Relaxed point defects in BaGe4O9 (P321)

Each is one defect in a periodic cell, named by the atoms that it adds and removes. Nearby atoms may have rearranged, and its site needn't be the most stable one. Unless it was free, the lattice is the bulk crystal's, which may come from another functional.

Ag in place of one Ge atom (AgBa6Ge23O54, charge -3), loosely relaxed in r2SCAN:
84
Lattice="0 0 -9.5098 5.8247 -10.0887 0 -5.8247 -10.0887 0" pbc="T T T"
Ba -1.912 -3.362 -9.455
Ba -1.968 -16.711 -9.39
Ba -1.971 -10.308 -9.108
Ge 0.158 -13.438 -8.984
O -1.453 -5.964 -8.98
O -0.117 -8.271 -8.922
O 1.237 -5.971 -8.94
O -0.242 -18.588 -8.459
O -4.586 -10.641 -8.48
O 4.442 -10.956 -8.446
O 0.077 -15.056 -8.085
O 2.585 -8.927 -8.082
O -3.337 -8.011 -8.066
O 1.682 -12.75 -8.049
O 0.804 -3.273 -8.017
O -0.72 -12.379 -7.784
Ge -2.242 -6.677 -7.575
Ge 0.914 -8.569 -7.526
Ge 1.281 -4.955 -7.486
Ge 0.952 -18.364 -7.174
Ge 3.572 -10.114 -7.152
O 2.671 -15.374 -7.055
Ge -4.67 -11.803 -7.147
O 2.907 -5.453 -7.058
O 0.088 -10.051 -7.035
Ge 0.798 -11.723 -6.842
O -3.051 -11.531 -6.579
Ge 0.862 -15.219 -6.498
Ag -2.35 -13.512 -6.476
O -1.287 -7.561 -6.373
O -0.051 -5.147 -6.322
O 0.487 -16.958 -6.194
O 2.505 -11.159 -6.211
O 1.338 -7.507 -6.195
O -4.488 -9.406 -5.879
O 4.515 -9.225 -5.935
O -0.109 -1.556 -5.903
O -0.703 -14.673 -5.503
Ge -0.04 -6.683 -5.261
O 1.611 -14.22 -5.199
O 0.078 -11.98 -5.236
Ba 3.829 -6.753 -4.858
Ge 5.794 -10.082 -4.815
Ba -1.877 -3.307 -4.837
Ba -1.898 -10.184 -4.73
Ge 0.125 -13.561 -4.278
O -1.358 -5.877 -4.237
O -0.177 -8.162 -4.11
O 1.311 -5.971 -4.131
O -0.208 -18.649 -3.654
O 4.534 -10.963 -3.695
O -4.437 -10.704 -3.682
O 2.625 -8.912 -3.363
O -3.298 -7.95 -3.377
O -1.355 -12.761 -3.346
O 0.667 -3.229 -3.261
O -0.105 -15.026 -3.061
O 1.446 -12.828 -3.137
Ge -2.087 -6.723 -2.879
Ge 0.949 -8.541 -2.816
Ge 1.095 -4.892 -2.766
O 0.187 -10.118 -2.497
Ge 3.71 -10.016 -2.454
Ge -4.781 -8.313 -2.426
O -2.956 -5.258 -2.365
Ge -4.748 -11.806 -2.339
O 2.799 -4.884 -2.237
Ge 1.05 -11.591 -1.975
Ge 1.161 -15.308 -1.895
Ge -2.056 -13.492 -1.911
O -1.289 -7.625 -1.601
O -0.161 -5.183 -1.571
O -3.22 -12.175 -1.461
O 2.698 -11.125 -1.474
O 1.352 -7.423 -1.522
O 0.686 -16.967 -1.402
O -4.476 -9.557 -1.213
O 4.523 -9.115 -1.174
O -0.221 -1.534 -1.151
O -0.023 -11.927 -0.654
O 1.43 -14.148 -0.628
O -1.33 -14.127 -0.45
Ge -0.078 -6.733 -0.469
Ge 5.7 -10.053 -0.041

Ag in place of one Ge atom (AgBa6Ge23O54, charge -1), loosely relaxed in r2SCAN:
84
Lattice="0 0 -9.5098 5.8247 -10.0887 0 -5.8247 -10.0887 0" pbc="T T T"
Ba -1.94 -3.388 -9.499
Ba -1.976 -10.134 -9.379
Ge 0.097 -13.459 -9.032
O -0.037 -8.218 -8.855
O -1.304 -5.944 -8.904
O 1.44 -5.937 -8.684
O -0.207 -18.607 -8.483
O -4.537 -10.66 -8.528
O 4.506 -10.979 -8.435
O 0.009 -15.07 -8.124
O 1.588 -12.749 -8.091
O -3.288 -7.978 -8.114
O 2.661 -8.909 -8.034
O 0.576 -3.286 -8.013
O -0.793 -12.397 -7.732
Ge 0.996 -8.569 -7.485
Ge -2.171 -6.674 -7.548
Ge 1.062 -4.868 -7.318
Ge 1.007 -18.376 -7.219
O 2.673 -15.349 -7.195
Ge -4.828 -11.811 -7.229
O 0.148 -10.064 -7.053
Ge 3.648 -10.125 -7.144
Ge 0.885 -11.701 -6.818
O -3.152 -11.845 -6.685
Ge 0.928 -15.254 -6.603
Ag -2.053 -13.471 -6.644
O -1.381 -7.625 -6.277
O -0.314 -5.231 -6.28
O 0.542 -16.968 -6.222
O 2.577 -11.212 -6.238
O 1.322 -7.409 -6.201
O 2.391 -4.704 -6.152
O -4.464 -9.493 -5.969
O 4.524 -9.198 -5.916
O -0.173 -1.538 -5.911
O -0.766 -14.65 -5.663
O 1.57 -14.23 -5.276
O 0.054 -11.992 -5.278
Ge -0.117 -6.749 -5.187
Ba -1.948 -10.17 -4.825
Ge 5.788 -10.072 -4.819
Ba 3.784 -6.77 -4.764
Ba -1.889 -3.305 -4.788
Ge 0.141 -13.552 -4.301
O -0.192 -8.261 -4.098
O -1.387 -5.897 -4.136
O 1.223 -6.119 -4.008
O -0.157 -18.614 -3.717
O 4.518 -10.939 -3.685
O -4.452 -10.722 -3.717
O -1.328 -12.788 -3.372
O 2.543 -8.922 -3.309
O -3.233 -8.012 -3.271
O 0.62 -3.263 -3.302
O -0.024 -15.085 -3.213
O 1.423 -12.791 -3.16
Ge -2.055 -6.768 -2.779
Ge 1.112 -4.893 -2.765
Ge 0.877 -8.482 -2.701
O -2.97 -14.974 -2.383
Ge -4.788 -11.838 -2.388
Ge 3.639 -10.042 -2.445
Ge -4.793 -8.32 -2.435
O 0.137 -10.077 -2.336
O -2.918 -5.335 -2.178
Ge 1.154 -15.333 -1.935
Ge -2.084 -13.479 -1.939
Ge 1.006 -11.587 -1.949
O -1.059 -7.606 -1.59
O -3.245 -12.175 -1.519
O 0.607 -16.966 -1.445
O 2.664 -11.162 -1.439
O 1.482 -7.409 -1.407
O 0.03 -5.111 -1.395
O -4.47 -9.547 -1.221
O 4.528 -9.145 -1.205
O -0.22 -1.549 -1.167
O 1.345 -14.128 -0.696
O -0.104 -11.95 -0.641
O -1.407 -14.143 -0.457
Ge 0.103 -6.666 -0.355
Ba -1.909 -16.82 -0.054
Ge 5.723 -10.07 -0.078

Ag in place of one Ge atom (AgBa6Ge23O54, charge +1), relaxed in r2SCAN:
84
Lattice="0 0 -9.5098 5.8247 -10.0887 0 -5.8247 -10.0887 0" pbc="T T T"
Ag -0.006 -13.459 -8.987
O -0.053 -8.26 -8.936
O 1.336 -5.998 -8.943
O -1.317 -5.926 -8.936
O -0.188 -18.65 -8.397
O 4.588 -11.014 -8.392
O -4.419 -10.7 -8.4
O 2.669 -8.999 -8.082
O -3.31 -7.912 -8.073
O 0.606 -3.278 -8.08
O -0.121 -15.071 -7.876
O 1.443 -12.767 -7.859
O -1.34 -12.552 -7.87
Ge 1.004 -8.574 -7.574
Ge -2.105 -6.687 -7.568
Ge 1.075 -4.933 -7.577
Ge 1.021 -1.796 -7.152
Ge 1.025 -18.384 -7.144
O 0.164 -10.082 -7.109
Ge 3.743 -10.093 -7.146
O -2.983 -5.207 -7.086
O 2.798 -4.907 -7.105
Ge 1.131 -15.28 -6.622
Ge -2.166 -13.524 -6.624
Ge 1.006 -11.562 -6.617
O -1.281 -7.616 -6.321
O 1.396 -7.407 -6.318
O -0.13 -5.191 -6.323
O 0.573 -16.918 -6.187
O -3.305 -12.222 -6.199
O 2.702 -11.218 -6.188
O -4.425 -9.466 -5.881
O 4.572 -9.185 -5.883
O -0.171 -1.539 -5.879
O -1.323 -14.263 -5.289
O 1.341 -14.17 -5.295
O -0.057 -11.911 -5.28
Ge -0.003 -6.736 -5.247
Ba -1.983 -10.061 -4.769
Ge 5.817 -10.095 -4.768
Ba 3.866 -6.773 -4.769
Ba -1.907 -3.362 -4.768
Ge -0.016 -13.455 -4.234
O -0.041 -8.268 -4.179
O 1.342 -5.994 -4.182
O -1.313 -5.936 -4.182
O -0.195 -18.659 -3.642
O 4.588 -11.02 -3.645
O -4.418 -10.7 -3.646
O 2.685 -8.994 -3.316
O -3.315 -7.921 -3.328
O 0.611 -3.274 -3.321
O -0.14 -15.012 -3.191
O 1.392 -12.805 -3.171
O -1.293 -12.571 -3.178
Ge 1.018 -8.58 -2.819
Ge -2.119 -6.69 -2.821
Ge 1.077 -4.929 -2.817
Ge 1.021 -18.39 -2.393
O 2.811 -15.293 -2.374
O 0.182 -10.094 -2.357
Ge 3.76 -10.1 -2.39
Ge 1.021 -1.79 -2.393
O 2.805 -4.893 -2.349
Ge 1.077 -15.297 -1.966
Ge -2.159 -13.473 -1.955
Ge 1.053 -11.594 -1.955
O -1.301 -7.605 -1.561
O 1.384 -7.398 -1.569
O -0.135 -5.184 -1.568
O 0.578 -16.924 -1.441
O -3.317 -12.227 -1.432
O 2.714 -11.219 -1.44
O -4.426 -9.473 -1.13
O 4.577 -9.182 -1.124
O -0.184 -1.525 -1.132
O -1.36 -14.298 -0.598
O 1.401 -14.205 -0.6
O -0.05 -11.855 -0.584
Ge -0.015 -6.731 -0.495
Ge 5.818 -10.089 -0.008
Ba -2.002 -10.024 -0.034
Ba 3.84 -6.808 -0.036
Ba -1.864 -3.355 -0.036

Ag in place of one Ge atom (AgBa6Ge23O54, charge +3, atomic moments summing to 1.7 μB), loosely relaxed in r2SCAN:
84
Lattice="0 0 -9.5098 5.8247 -10.0887 0 -5.8247 -10.0887 0" pbc="T T T"
Ge 0.165 -13.399 -9.138
O -0.027 -8.244 -8.851
O 1.432 -6.036 -8.757
O -1.276 -5.881 -8.807
O -0.126 -18.726 -8.525
O -4.392 -10.732 -8.473
O 1.584 -12.568 -8.291
O 4.668 -11.182 -8.277
O -0.841 -12.136 -8.076
O 2.663 -9.09 -8.066
O -3.253 -7.932 -8.068
O 0.706 -3.378 -8.129
O -0.19 -14.677 -7.689
Ge 1.034 -8.552 -7.493
Ge -2.118 -6.67 -7.495
Ge 0.431 -1.745 -7.526
Ge 1.181 -4.964 -7.391
Ag -1.909 -13.548 -7.255
Ge -4.766 -8.412 -7.236
Ge 3.618 -10.245 -7.098
O 2.734 -15.325 -6.948
Ge 0.873 -11.647 -6.93
O 0.194 -9.997 -6.874
Ge 1.011 -15.404 -6.582
O 2.808 -4.942 -6.609
O 0.382 -17.04 -6.431
O -3.23 -12.22 -6.268
O 2.549 -11.357 -6.215
O -1.278 -7.542 -6.224
O 1.429 -7.38 -6.24
O -0.08 -5.134 -6.186
O -4.389 -9.541 -5.935
O 4.586 -9.345 -5.944
O -0.058 -1.708 -5.845
O -0.161 -12.346 -5.652
Ge 0.028 -6.693 -5.154
O -3.479 -12.7 -5.143
O 0.902 -14.741 -4.964
Ba -1.849 -9.981 -4.843
Ba 3.841 -6.888 -4.823
Ba -1.916 -3.396 -4.76
Ge 0.042 -0.108 -4.829
Ge 0.091 -13.343 -4.156
O -0.05 -8.233 -4.1
O -1.233 -5.858 -4.078
O 1.399 -6.109 -4.015
O -0.119 -18.741 -3.765
O 4.615 -11.059 -3.702
O -4.338 -10.781 -3.698
O -1.477 -12.699 -3.517
O 1.503 -12.479 -3.458
O -3.193 -7.91 -3.401
O 2.716 -8.95 -3.31
O 0.681 -3.34 -3.244
Ge 1.072 -8.452 -2.77
Ge -2.056 -6.67 -2.781
O -0.205 -14.568 -2.711
Ge 1.223 -4.957 -2.692
Ge -4.707 -8.337 -2.566
Ge 3.817 -10.097 -2.474
O 2.782 -15.293 -2.392
Ge -4.606 -11.958 -2.379
O -2.861 -15.009 -2.303
O 0.262 -9.964 -2.226
Ge 1.164 -11.464 -2.049
Ge -1.871 -13.546 -1.927
Ge 1.109 -15.373 -1.831
O 0.479 -17.005 -1.677
O -3.082 -12.243 -1.492
O 2.81 -11.223 -1.471
O -1.262 -7.521 -1.47
O 1.452 -7.368 -1.445
O 0.01 -5.149 -1.419
O -4.276 -9.447 -1.263
O 4.651 -9.215 -1.202
O -0.055 -12.245 -1.061
O -0.023 -1.535 -1.145
Ge 0.049 -6.687 -0.364
O 1.374 -14.589 -0.296
O -1.407 -14.167 -0.284
Ge -5.668 -10.026 -0.199
Ba -1.871 -10.015 -0.154
Ba -1.861 -3.444 -0.201
Ba 3.855 -6.837 -0.094

Ag in place of one Ge atom (AgBa6Ge23O54, charge -2, atomic moments summing to 0.9 μB), loosely relaxed in r2SCAN:
84
Lattice="0 0 -9.5098 5.8247 -10.0887 0 -5.8247 -10.0887 0" pbc="T T T"
Ba -1.916 -16.792 -9.495
Ba -1.925 -3.386 -9.452
Ba -1.973 -10.216 -9.269
Ge 0.122 -13.428 -9.037
O -0.057 -8.241 -8.885
O -1.351 -5.972 -8.942
O 1.379 -5.958 -8.748
O -0.22 -18.622 -8.466
O 4.454 -10.962 -8.451
O -4.555 -10.677 -8.488
O -0.006 -15.016 -8.084
O 1.628 -12.731 -8.101
O -3.305 -8.003 -8.119
O 2.646 -8.888 -8.031
O 0.629 -3.274 -7.954
O -0.766 -12.3 -7.849
Ge -2.206 -6.677 -7.565
Ge 0.971 -8.558 -7.499
Ge 1.073 -4.909 -7.346
Ge 0.999 -18.381 -7.208
O 2.629 -15.364 -7.221
Ge -4.759 -11.806 -7.144
Ge 3.63 -10.111 -7.137
O 0.132 -10.041 -7.03
Ge 0.855 -11.696 -6.855
Ag -2.03 -13.527 -6.771
Ge 0.895 -15.241 -6.548
O -3.138 -11.771 -6.53
O 2.503 -4.97 -6.364
O -1.401 -7.619 -6.298
O -0.328 -5.221 -6.31
O 0.521 -16.972 -6.236
O 2.546 -11.182 -6.237
O 1.29 -7.419 -6.205
O -4.477 -9.457 -5.925
O 4.505 -9.184 -5.906
O -0.193 -1.508 -5.906
O -0.701 -14.696 -5.556
O 0.064 -12.023 -5.306
O 1.638 -14.247 -5.243
Ge -0.14 -6.733 -5.213
Ba -1.933 -10.225 -4.783
Ge 5.776 -10.052 -4.806
Ba 3.778 -6.732 -4.784
Ba -1.881 -3.278 -4.783
Ge 0.165 -13.58 -4.311
O -1.424 -5.894 -4.168
O -0.212 -8.236 -4.115
O 1.199 -6.087 -4.028
O -0.177 -18.606 -3.683
O 4.507 -10.92 -3.675
O -4.464 -10.702 -3.69
O -1.301 -12.779 -3.378
O 2.548 -8.894 -3.325
O -3.256 -8.02 -3.265
O 0.642 -3.243 -3.3
O 1.463 -12.78 -3.191
O -0.019 -15.058 -3.125
Ge -2.068 -6.775 -2.805
Ge 1.115 -4.88 -2.764
Ge 0.871 -8.463 -2.732
O -2.968 -14.966 -2.379
Ge -4.768 -11.827 -2.363
O 0.146 -10.071 -2.401
Ge 3.641 -10.003 -2.443
Ge -4.802 -8.336 -2.404
O -2.911 -5.348 -2.171
Ge 1.023 -11.57 -2.004
Ge 1.169 -15.35 -1.882
Ge -2.042 -13.483 -1.95
O -1.062 -7.618 -1.629
O -3.218 -12.183 -1.516
O 0.624 -16.985 -1.396
O 2.66 -11.125 -1.446
O 1.471 -7.403 -1.431
O -0.001 -5.112 -1.424
O -4.472 -9.575 -1.2
O 4.539 -9.133 -1.191
O -0.213 -1.564 -1.148
O 1.391 -14.144 -0.652
O -0.096 -11.972 -0.728
O -1.37 -14.157 -0.472
Ge 0.067 -6.682 -0.387
Ge 5.714 -10.088 -0.049

Ag in place of one Ge atom (AgBa6Ge23O54, atomic moments summing to 0.9 μB), loosely relaxed in r2SCAN:
84
Lattice="0 0 -9.5098 5.8247 -10.0887 0 -5.8247 -10.0887 0" pbc="T T T"
Ba -1.942 -10.083 -9.498
Ge 0.021 -13.46 -8.992
O 1.341 -5.97 -8.999
O -1.314 -5.934 -8.976
O -0.029 -8.261 -8.938
O -0.209 -18.514 -8.311
O -4.387 -10.643 -8.311
O 4.556 -11.195 -8.136
O 2.668 -9.079 -8.054
O -3.273 -7.92 -8.067
O 0.588 -3.255 -8.136
O -0.081 -15.02 -7.945
O 1.419 -12.774 -7.923
O -1.211 -12.574 -7.872
Ge 1.006 -8.612 -7.565
Ge -2.085 -6.662 -7.581
Ge 1.107 -4.896 -7.637
O -2.989 -14.954 -7.205
O 0.127 -10.099 -7.11
Ge -4.749 -8.268 -7.106
O -2.977 -5.185 -7.117
Ge 0.944 -1.802 -7.143
Ge 3.662 -10.166 -7.02
Ge 1.117 -15.253 -6.681
Ge -2.135 -13.48 -6.671
Ge 0.934 -11.635 -6.662
O -0.091 -5.176 -6.383
O -3.338 -12.235 -6.253
O -1.252 -7.58 -6.333
O 1.425 -7.418 -6.338
O 0.645 -16.895 -6.152
O 2.563 -11.195 -6.046
O -4.417 -9.468 -5.871
O 4.555 -9.211 -5.839
O -0.164 -1.583 -5.795
O -1.382 -14.257 -5.285
O 1.306 -14.161 -5.327
O -0.124 -11.939 -5.296
Ge 0.043 -6.694 -5.278
Ba -1.959 -10.049 -4.793
Ba 3.908 -6.768 -4.756
Ge 0.007 -0.011 -4.755
Ba 3.858 -13.417 -4.718
Ge -0.049 -13.472 -4.235
O -0.036 -8.214 -4.19
O -1.248 -5.864 -4.217
O 1.389 -5.933 -4.229
O -0.125 -18.638 -3.671
O -4.371 -10.738 -3.716
O 4.586 -10.998 -3.639
O -3.237 -7.817 -3.466
O 2.663 -9.005 -3.361
O 0.614 -3.229 -3.261
O -0.112 -15.033 -3.179
O 1.365 -12.796 -3.18
O -1.297 -12.599 -3.13
Ge 1.004 -8.594 -2.834
Ge -2.041 -6.627 -2.85
Ge 1.092 -4.893 -2.842
Ge -4.677 -8.254 -2.49
Ge -4.739 -11.809 -2.37
O 0.157 -10.104 -2.4
Ge 3.711 -10.11 -2.405
O -2.968 -5.159 -2.404
O 2.795 -4.889 -2.307
Ge 1.13 -15.265 -1.949
Ge -2.141 -13.495 -1.876
Ge 0.988 -11.614 -1.933
O -1.296 -7.617 -1.591
O 1.399 -7.437 -1.572
O -0.155 -5.238 -1.641
O 0.703 -16.937 -1.457
O -3.302 -12.226 -1.377
O 2.672 -11.216 -1.447
O -4.231 -9.541 -1.373
O 4.487 -9.076 -1.199
O -0.239 -1.522 -1.201
O 1.344 -14.191 -0.578
O -1.325 -14.235 -0.514
O -0.03 -11.916 -0.538
Ge -0.002 -6.749 -0.523
Ba 3.878 -13.449 -0.014
Ag 5.785 -10.019 -0.001
Ba 3.873 -6.706 -0.002

Ag in place of one Ge atom (AgBa6Ge23O54, charge +2, atomic moments summing to 0.8 μB), loosely relaxed in r2SCAN:
84
Lattice="0 0 -9.5098 5.8247 -10.0887 0 -5.8247 -10.0887 0" pbc="T T T"
Ge 0.153 -13.402 -9.133
O -0.022 -8.245 -8.868
O 1.417 -6.029 -8.781
O -1.286 -5.897 -8.84
O -0.144 -18.717 -8.488
O -4.372 -10.726 -8.453
O 1.604 -12.62 -8.273
O 4.727 -11.162 -8.251
O -0.815 -12.139 -8.061
O 2.677 -9.084 -8.072
O -3.267 -7.94 -8.068
O 0.632 -3.383 -8.109
O -0.199 -14.708 -7.704
Ge 1.038 -8.56 -7.507
Ge -2.118 -6.681 -7.515
Ge 0.493 -1.745 -7.466
Ge 1.183 -4.967 -7.399
Ag -1.896 -13.57 -7.193
Ge -4.773 -8.396 -7.21
Ge 3.64 -10.236 -7.098
O 2.748 -15.324 -6.992
Ge 0.858 -11.661 -6.951
O 0.195 -10.002 -6.909
Ge 1.028 -15.381 -6.603
O 2.802 -5.019 -6.644
O 0.414 -17.019 -6.386
O -3.271 -12.31 -6.391
O 2.551 -11.349 -6.243
O -1.292 -7.566 -6.246
O 1.416 -7.4 -6.242
O -0.095 -5.157 -6.205
O -4.408 -9.533 -5.917
O 4.568 -9.319 -5.922
O -0.087 -1.675 -5.817
O -0.114 -12.291 -5.602
O -3.467 -12.71 -5.19
Ge 0.005 -6.714 -5.172
O 1.014 -14.652 -5.014
Ba -1.879 -10.049 -4.859
Ba 3.83 -6.848 -4.825
Ba -1.917 -3.403 -4.774
Ge 0.02 -0.079 -4.798
Ge 0.141 -13.328 -4.148
O -0.065 -8.255 -4.117
O -1.269 -5.883 -4.105
O 1.367 -6.108 -4.022
O -0.168 -18.706 -3.739
O 4.588 -11.053 -3.684
O -4.389 -10.667 -3.61
O -1.402 -12.651 -3.475
O 1.556 -12.508 -3.4
O -3.207 -7.953 -3.392
O 2.708 -8.94 -3.303
O 0.671 -3.306 -3.26
O -0.187 -14.613 -2.776
Ge 1.052 -8.456 -2.778
Ge -2.077 -6.699 -2.797
Ge 1.21 -4.928 -2.723
Ge 3.812 -10.074 -2.453
Ge -4.721 -8.384 -2.547
O 2.788 -15.317 -2.385
O -2.868 -14.992 -2.354
Ge -4.621 -11.928 -2.378
O 0.26 -9.975 -2.243
Ge -1.87 -13.541 -1.952
Ge 1.174 -11.464 -2.023
Ge 1.105 -15.391 -1.843
O 0.484 -17.021 -1.673
O -3.092 -12.246 -1.51
O -1.244 -7.536 -1.501
O 1.457 -7.376 -1.456
O 2.809 -11.184 -1.426
O 0.012 -5.139 -1.439
O -4.28 -9.427 -1.194
O 4.656 -9.21 -1.175
O -0.027 -1.536 -1.124
O -0.041 -12.222 -1.034
Ge 0.051 -6.687 -0.39
O 1.371 -14.566 -0.331
O -1.383 -14.182 -0.342
Ge -5.675 -10.037 -0.153
Ba -1.867 -3.443 -0.17
Ba -1.87 -10.05 -0.132
Ba 3.872 -6.809 -0.076

Ag in place of one Ge atom (AgBa6Ge23O54, charge -4, atomic moments summing to 0.7 μB), loosely relaxed in r2SCAN:
84
Lattice="0 0 -9.5098 5.8247 -10.0887 0 -5.8247 -10.0887 0" pbc="T T T"
Ba 3.717 -13.39 -9.498
Ag -0.066 -13.493 -8.957
O -0.102 -8.261 -8.561
O 1.379 -6.045 -8.569
O -1.279 -5.872 -8.563
O 0.716 -15.537 -8.495
O -2.165 -12.887 -8.455
O 1.431 -11.832 -8.495
O -0.099 -18.63 -8.447
O 4.532 -10.949 -8.447
O -4.434 -10.764 -8.432
O 2.674 -8.846 -7.9
O -3.167 -7.986 -7.891
O 0.502 -3.342 -7.896
Ge 1.03 -8.554 -7.239
Ge -2.095 -6.704 -7.238
Ge 1.078 -4.913 -7.249
Ge 1.045 -18.337 -7.132
Ge -4.747 -11.908 -7.119
Ge 3.709 -10.106 -7.129
Ge 0.982 -15.255 -6.791
Ge -2.049 -13.368 -6.777
Ge 1.071 -11.707 -6.795
O 2.721 -4.803 -6.587
O 0.318 -10.019 -6.54
O -3.006 -5.357 -6.533
O 0.525 -16.941 -6.162
O 2.754 -11.251 -6.161
O -3.307 -12.179 -6.108
O -0.72 -14.67 -6.026
O 1.43 -13.471 -6.03
O -0.689 -12.2 -6.008
O -1.253 -7.612 -5.965
O 1.413 -7.375 -5.964
O -0.12 -5.177 -5.963
O -4.402 -9.487 -5.916
O 4.591 -9.147 -5.918
O -0.202 -1.52 -5.921
Ge 0.014 -6.719 -4.877
Ge 5.819 -10.08 -4.821
Ba -1.911 -16.776 -4.745
Ge 0.009 -13.458 -4.665
Ba 3.842 -13.444 -4.735
Ba -1.929 -10.118 -4.732
O -1.653 -13.477 -3.852
O 0.857 -14.882 -3.845
O 0.83 -12.026 -3.832
O -0.073 -8.263 -3.79
O 1.39 -6.01 -3.788
O -1.288 -5.883 -3.795
O -0.129 -18.649 -3.711
O 4.575 -10.956 -3.709
O -4.456 -10.716 -3.706
O 2.69 -8.832 -3.181
O -3.157 -8.007 -3.182
O 0.469 -3.336 -3.184
Ge 1.057 -8.561 -2.463
Ge -2.103 -6.725 -2.47
Ge 1.052 -4.885 -2.464
Ge 3.732 -10.089 -2.423
Ge -4.77 -8.287 -2.43
Ge 1.041 -1.803 -2.43
Ge 0.952 -15.111 -2.057
Ge -1.906 -13.446 -2.068
Ge 0.96 -11.818 -2.046
O 0.435 -16.87 -1.756
O -3.147 -12.081 -1.805
O 2.75 -11.399 -1.768
O -3.083 -5.452 -1.755
O 0.448 -10.048 -1.745
O 2.623 -4.647 -1.708
O -0.79 -14.809 -1.544
O 1.534 -13.471 -1.481
O -0.762 -12.127 -1.498
O -1.242 -7.651 -1.235
O 1.422 -7.349 -1.229
O -0.185 -5.192 -1.238
O -4.418 -9.444 -1.132
O 4.56 -9.199 -1.131
O -0.133 -1.546 -1.125
Ge 0 -6.728 -0.141
Ba -1.804 -16.723 -0.004
Ba -1.919 -10.258 -0.002
Ge 0.001 -0.002 -0.021
